Relaxed surfaces of ZrCr2 (Fd-3m)

Miller indices refer to the conventional cell with roughly a = 7.0 Å. A slab's termination, or an adsorbate's site, needn't be the most stable one. Unless it was free, the lattice is the bulk crystal's, which may come from another functional.

A (111) slab (32 Cr and 16 Zr atoms), relaxed in PBEsol:
48
Lattice="4.9855 0 0 0 8.6351 0 0 0 31.2824" pbc="T T F"
Cr 3.739 2.124 7.939
Zr 1.246 3.696 8.092
Zr 3.739 7.842 8.091
Cr 0.029 1.431 9.546
Cr 2.464 1.431 9.546
Cr 0.02 5.792 9.54
Cr 2.472 5.792 9.54
Cr 1.246 7.852 9.525
Cr 3.739 3.693 9.562
Zr 3.739 7.911 11.044
Zr 1.246 3.603 11.064
Cr 1.246 0.715 11.574
Cr 3.739 5.043 11.615
Zr 3.739 2.16 12.067
Zr 1.246 6.476 12.076
Cr 2.494 0.004 13.602
Cr 4.985 0.004 13.602
Cr 1.246 2.154 13.603
Cr 0.005 4.312 13.609
Cr 2.488 4.312 13.609
Cr 3.739 6.489 13.606
Zr 3.739 2.16 15.132
Zr 1.246 6.475 15.131
Cr 1.246 3.599 15.643
Cr 3.739 7.914 15.639
Zr 1.246 0.718 16.15
Zr 3.739 5.038 16.152
Cr 3.739 0.724 17.679
Cr 0.001 2.875 17.681
Cr 2.492 2.875 17.681
Cr 1.246 5.025 17.676
Cr 2.498 7.202 17.673
Cr 4.98 7.202 17.673
Zr 1.246 0.718 19.215
Zr 3.739 5.037 19.207
Cr 3.739 2.163 19.709
Cr 1.246 6.47 19.667
Zr 1.246 3.602 20.239
Zr 3.739 7.91 20.218
Cr 2.522 1.447 21.737
Cr 4.956 1.447 21.737
Cr 2.513 5.722 21.742
Cr 4.965 5.722 21.742
Cr 1.246 7.821 21.72
Cr 3.739 3.662 21.757
Zr 1.246 3.671 23.191
Zr 3.739 7.817 23.19
Cr 1.246 0.755 23.343

A (111) slab (16 Cr and 8 Zr atoms), relaxed in PBEsol with the first 8 atoms held:
24
Lattice="4.9855 0 0 -2.4927 4.3175 0 0 0 29.7559" pbc="T T F"
Cr 3.739 0.72 12.079
Zr 1.246 2.159 12.588
Cr 0 0 14.115
Cr 2.493 0 14.115
Cr -1.246 2.159 14.115
Zr 1.246 2.159 15.641
Cr -1.246 3.598 16.15
Zr 3.739 0.72 16.659
Zr 3.739 0.72 7.607
Cr 1.246 2.159 8.32
Zr -1.246 3.598 8.539
Cr -0.017 1.429 10.073
Cr 2.51 1.429 10.073
Cr 1.246 3.618 10.073
Zr -1.246 3.598 11.578
Cr 1.246 0.713 18.196
Cr -0.005 2.881 18.196
Cr 2.498 2.881 18.196
Zr 3.739 0.72 19.707
Cr 1.246 2.159 20.224
Zr -1.246 3.598 20.825
Cr -0.044 1.414 22.149
Cr 2.537 1.414 22.149
Cr 1.246 3.649 22.149

A (311) slab (40 Cr and 20 Zr atoms), relaxed in PBEsol:
60
Lattice="8.6351 0 0 2.8784 9.5464 0 0 0 25.629" pbc="T T F"
Cr 4.751 5.154 7.737
Zr 7.993 1.566 8.256
Zr 9.422 6.229 8.27
Cr 3.67 6.561 8.588
Cr 2.098 2.01 8.743
Cr 2.832 4.316 8.73
Cr 4.14 9.157 8.69
Zr 5.034 2.417 8.782
Cr 7.165 4.376 8.787
Zr 6.455 7.173 8.785
Cr 8.85 9.108 8.854
Cr 9.324 3.704 9.618
Cr 10.921 8.445 9.626
Zr 3.607 0.216 10.39
Zr 5.044 4.989 10.485
Cr 8.664 7.797 10.607
Cr 6.504 0.694 10.661
Cr 2.897 3.009 10.716
Cr 7.185 3.027 10.679
Cr 7.917 5.457 10.67
Cr 4.355 7.818 10.712
Zr 0.707 1.091 10.984
Zr 2.147 5.863 10.983
Cr 5.053 2.383 11.743
Cr 6.496 7.159 11.724
Zr 9.341 3.693 12.542
Zr 10.79 8.463 12.58
Cr 2.873 1.723 12.801
Cr 7.198 1.733 12.832
Cr 3.598 4.122 12.815
Cr 4.322 6.522 12.828
Cr 8.633 6.512 12.797
Cr 5.037 8.896 12.815
Zr 7.919 9.328 13.049
Zr 6.49 4.551 13.087
Cr 0.7 1.086 13.905
Cr 2.143 5.862 13.886
Zr 5.049 2.382 14.646
Zr 6.489 7.153 14.645
Cr 2.84 0.426 14.917
Cr 4.299 5.236 14.913
Cr 7.167 0.447 15.022
Cr 7.914 2.788 14.959
Cr 8.646 5.218 14.95
Cr 9.327 7.551 14.968
Zr 2.152 3.256 15.144
Zr 3.589 8.029 15.239
Cr 6.507 4.541 16.011
Cr 7.788 9.346 16.003
Zr 0.74 1.072 16.844
Cr 8.666 3.869 16.842
Zr 2.162 5.827 16.847
Cr 9.859 8.683 16.775
Cr 4.364 3.929 16.899
Cr 5.098 6.235 16.886
Cr 5.934 8.634 16.939
Cr 3.526 1.684 17.041
Zr 6.409 2.016 17.359
Zr 7.838 6.678 17.373
Cr 2.445 3.09 17.892

A (110) slab (20 Cr and 10 Zr atoms), relaxed in PBEsol with the first 12 atoms held:
30
Lattice="4.9855 0 0 0 7.0505 0 0 0 26.2173" pbc="T T F"
Cr 3.739 1.763 11.239
Cr 1.246 5.288 11.239
Zr 1.246 0.881 12.485
Cr 0 3.525 12.485
Cr 2.493 3.525 12.485
Zr 3.739 6.169 12.485
Cr 3.739 1.763 13.732
Cr 1.246 5.288 13.732
Cr 0 0 14.978
Cr 2.493 0 14.978
Zr 1.246 2.644 14.978
Zr 3.739 4.407 14.978
Zr 1.246 0.926 7.489
Zr 3.739 6.125 7.489
Cr 0 3.525 7.674
Cr 2.493 3.525 7.674
Cr 3.739 1.773 8.733
Cr 1.246 5.277 8.733
Cr 0 0 9.937
Cr 2.493 0 9.937
Zr 1.246 2.634 9.996
Zr 3.739 4.417 9.996
Cr 3.739 1.712 16.228
Cr 1.246 5.338 16.228
Cr 0 3.525 17.404
Cr 2.493 3.525 17.404
Zr 1.246 0.913 17.505
Zr 3.739 6.137 17.505
Cr 3.739 2.004 18.43
Cr 1.246 5.047 18.43

A (100) slab (32 Cr and 16 Zr atoms), relaxed in PBEsol:
48
Lattice="4.9855 0 0 0 9.9709 0 0 0 29.101" pbc="T T F"
Cr 1.578 6.232 7.631
Cr 3.407 6.232 7.631
Zr 2.493 3.723 8.369
Zr 2.493 8.741 8.369
Cr 0 5.003 9.206
Cr 0 7.461 9.206
Cr 0 2.654 9.426
Cr 0 9.81 9.426
Zr 2.493 1.246 10.133
Zr 2.493 6.232 10.21
Cr 1.268 3.741 11.012
Cr 3.718 3.741 11.012
Cr 1.268 8.723 11.012
Cr 3.718 8.723 11.012
Zr 0 1.246 11.911
Zr 0 6.232 11.899
Cr 2.493 0.015 12.793
Cr 2.493 2.478 12.793
Cr 2.493 4.968 12.782
Cr 2.493 7.495 12.782
Zr 0 3.74 13.67
Zr 0 8.724 13.67
Cr 1.253 6.232 14.543
Cr 3.733 6.232 14.543
Cr 1.24 1.246 14.558
Cr 3.745 1.246 14.558
Zr 2.493 3.738 15.431
Zr 2.493 8.726 15.431
Cr 0 2.51 16.319
Cr 0 5 16.308
Cr 0 7.463 16.308
Cr 0 9.954 16.319
Zr 2.493 1.246 17.202
Zr 2.493 6.232 17.19
Cr 1.225 3.738 18.089
Cr 3.76 3.738 18.089
Cr 1.225 8.726 18.089
Cr 3.76 8.726 18.089
Zr 0 1.246 18.891
Zr 0 6.232 18.968
Cr 2.493 4.824 19.675
Cr 2.493 7.639 19.675
Cr 2.493 0.017 19.895
Cr 2.493 2.476 19.895
Zr 0 3.755 20.732
Zr 0 8.708 20.732
Cr 0.914 1.246 21.47
Cr 4.071 1.246 21.47

A (331) slab (56 Cr and 28 Zr atoms), relaxed in PBEsol:
84
Lattice="4.9855 0 0 0 21.7311 0 0 0 26.3225" pbc="T T F"
Zr 3.739 7.022 7.723
Cr 3.739 2.937 7.779
Zr 1.246 17.853 7.79
Cr 0.021 4.689 8.376
Cr 2.471 4.689 8.376
Cr 0.02 15.471 8.483
Cr 2.473 15.471 8.483
Cr 3.739 9.821 8.628
Cr 1.246 20.676 8.649
Zr 1.246 2.056 8.874
Zr 3.739 12.887 8.866
Cr 1.246 6.504 9.084
Cr 3.739 17.321 9.14
Zr 3.739 0.244 9.278
Zr 1.246 11.095 9.295
Cr 3.739 3.112 9.943
Cr 0.033 8.512 9.906
Cr 2.46 8.512 9.906
Cr 1.246 14.007 9.941
Cr 2.529 19.342 9.922
Cr 4.949 19.342 9.922
Zr 3.739 6.003 10.547
Zr 1.246 16.841 10.596
Cr 3.739 10.617 10.702
Cr 1.246 21.457 10.686
Zr 1.246 4.276 10.939
Zr 3.739 15.12 10.972
Cr 2.494 1.699 11.532
Cr 4.984 1.699 11.532
Cr 1.246 7.166 11.547
Cr 0.007 12.581 11.514
Cr 2.486 12.581 11.514
Cr 3.739 18.007 11.58
Zr 1.246 10.028 12.134
Zr 3.739 20.877 12.131
Cr 3.739 3.704 12.361
Cr 1.246 14.576 12.407
Zr 3.739 8.323 12.532
Zr 1.246 19.172 12.555
Cr 2.496 5.72 13.139
Cr 4.983 5.72 13.139
Cr 1.246 0.286 13.161
Cr 3.739 11.151 13.161
Cr 2.496 16.583 13.183
Cr 4.983 16.583 13.183
Zr 1.246 3.131 13.767
Zr 3.739 13.98 13.79
Cr 1.246 7.727 13.916
Cr 3.739 18.599 13.961
Zr 3.739 1.426 14.192
Zr 1.246 12.275 14.189
Cr 3.739 4.296 14.743
Cr 0.007 9.722 14.808
Cr 2.486 9.722 14.808
Cr 1.246 15.137 14.775
Cr 2.494 20.604 14.79
Cr 4.984 20.604 14.79
Zr 3.739 7.183 15.35
Zr 1.246 18.027 15.383
Cr 1.246 0.846 15.636
Cr 3.739 11.686 15.621
Zr 1.246 5.462 15.726
Zr 3.739 16.3 15.776
Cr 2.529 2.961 16.4
Cr 4.949 2.961 16.4
Cr 1.246 8.296 16.381
Cr 0.033 13.791 16.416
Cr 2.46 13.791 16.416
Cr 3.739 19.191 16.38
Zr 3.739 0.328 17.045
Zr 1.246 11.208 17.028
Cr 3.739 4.982 17.182
Cr 1.246 15.799 17.238
Zr 1.246 20.247 17.449
Zr 3.739 9.416 17.457
Cr 1.246 1.627 17.673
Cr 3.739 12.482 17.694
Cr 0.02 6.832 17.84
Cr 2.473 6.832 17.84
Cr 0.021 17.614 17.947
Cr 2.471 17.614 17.947
Zr 1.246 4.449 18.532
Cr 3.739 19.366 18.543
Zr 3.739 15.281 18.6

A (211) slab (64 Cr and 32 Zr atoms), relaxed in PBEsol:
96
Lattice="4.9855 0 0 0 24.4236 0 0 0 26.5134" pbc="T T F"
Cr 2.833 1.968 7.608
Cr 4.645 1.968 7.608
Zr 3.739 7.83 8.198
Zr 3.739 19.91 8.188
Zr 3.739 4.661 8.287
Zr 3.739 16.809 8.322
Cr 3.739 24.154 8.32
Cr 3.739 12.024 8.411
Cr 1.246 18.402 8.547
Cr 1.246 6.301 8.552
Cr 2.531 10.217 9.027
Cr 4.947 10.217 9.027
Cr 2.528 22.353 8.991
Cr 4.95 22.353 8.991
Zr 1.246 0.434 9.522
Zr 1.246 3.56 9.616
Zr 1.246 12.678 9.567
Cr 1.246 20.438 9.63
Cr 1.246 8.293 9.676
Cr 3.739 14.192 9.741
Zr 1.246 15.783 9.665
Cr 3.739 2.042 9.799
Cr 2.514 6.153 10.366
Cr 4.964 6.153 10.366
Cr 2.516 18.322 10.379
Cr 4.962 18.322 10.379
Cr 3.739 4.103 11.104
Zr 3.739 8.665 11.129
Zr 3.739 11.721 11.139
Cr 3.739 16.265 11.094
Zr 3.739 20.846 11.093
Cr 1.246 22.393 11.14
Zr 3.739 23.912 11.09
Cr 1.246 10.22 11.168
Cr 0.021 2.037 11.797
Cr 2.472 2.037 11.797
Cr 0.021 14.242 11.806
Cr 2.472 14.242 11.806
Cr 1.246 0.017 12.508
Zr 1.246 4.583 12.526
Cr 3.739 6.116 12.541
Zr 1.246 7.629 12.548
Cr 1.246 12.233 12.529
Zr 1.246 16.787 12.534
Cr 3.739 18.307 12.53
Zr 1.246 19.829 12.52
Cr 2.495 22.385 13.232
Cr 4.984 22.385 13.232
Cr 0.002 10.18 13.282
Cr 2.491 10.18 13.282
Zr 3.739 0.512 13.966
Cr 1.246 2.025 13.972
Zr 3.739 3.558 13.987
Cr 3.739 8.124 14.006
Zr 3.739 12.736 13.994
Cr 1.246 14.258 13.984
Zr 3.739 15.778 13.98
Cr 3.739 20.332 13.984
Cr 2.513 6.104 14.716
Cr 4.965 6.104 14.716
Cr 2.514 18.323 14.707
Cr 4.964 18.323 14.707
Cr 3.739 22.345 15.345
Cr 1.246 4.038 15.409
Zr 1.246 8.653 15.423
Cr 3.739 10.172 15.374
Zr 1.246 11.719 15.42
Cr 1.246 16.3 15.42
Zr 1.246 20.844 15.374
Zr 1.246 23.9 15.385
Cr 0.021 1.988 16.147
Cr 2.471 1.988 16.147
Cr 0.023 14.243 16.135
Cr 2.47 14.243 16.135
Cr 1.246 6.1 16.715
Zr 3.739 16.782 16.848
Cr 1.246 18.373 16.772
Cr 3.739 24.271 16.838
Zr 3.739 4.581 16.898
Cr 3.739 12.127 16.883
Zr 3.739 19.886 16.946
Zr 3.739 7.707 16.991
Cr 0.035 10.212 17.522
Cr 2.457 10.212 17.522
Cr 0.038 22.348 17.487
Cr 2.454 22.348 17.487
Cr 3.739 1.84 17.961
Cr 3.739 14.162 17.966
Cr 1.246 20.54 18.102
Zr 1.246 3.48 18.227
Cr 1.246 8.411 18.193
Zr 1.246 15.756 18.192
Zr 1.246 0.312 18.316
Zr 1.246 12.655 18.325
Cr 0.34 6.173 18.906
Cr 2.153 6.173 18.906

A (210) slab (28 Cr and 14 Zr atoms), relaxed in PBEsol with the first 15 atoms held:
42
Lattice="7.0505 0 0 -3.5252 7.8827 0 0 0 25.6416" pbc="T T F"
Cr 1.763 1.577 11.047
Cr 0 5.518 11.047
Zr 2.644 4.335 11.441
Cr 0 3.153 11.835
Cr 1.763 7.094 11.835
Zr 4.407 1.971 12.23
Cr 0 0.788 12.624
Cr -1.763 4.73 12.624
Zr -0.881 7.489 13.018
Cr 1.763 2.365 13.412
Cr 3.525 6.306 13.412
Zr 0.881 5.124 13.806
Cr 5.288 0 14.2
Cr 3.525 3.941 14.2
Zr -0.881 2.759 14.594
Zr 4.256 0.457 7.659
Cr 3.593 6.858 8.056
Cr 5.006 3.208 8.219
Zr -0.878 5.874 8.305
Cr 3.434 4.91 8.711
Cr 1.822 0.62 8.844
Zr 0.912 3.492 9.001
Cr 3.514 2.377 9.474
Cr 1.741 6.304 9.486
Zr 6.171 1.156 9.846
Cr -1.731 3.95 10.26
Cr -0.007 7.844 10.281
Zr -2.639 6.676 10.697
Cr 3.515 1.62 14.992
Cr -1.788 5.502 15.034
Zr 0.888 0.392 15.334
Cr 1.78 3.142 15.771
Cr 0.023 7.144 15.793
Zr 2.584 5.933 16.273
Cr 5.239 0.801 16.46
Cr 0.004 4.691 16.531
Zr 4.434 3.571 17.026
Cr -1.674 6.375 17.121
Cr -0.059 2.121 17.334
Zr 2.675 1.179 17.747
Cr 1.518 3.784 17.819
Cr 0.123 0.275 17.968
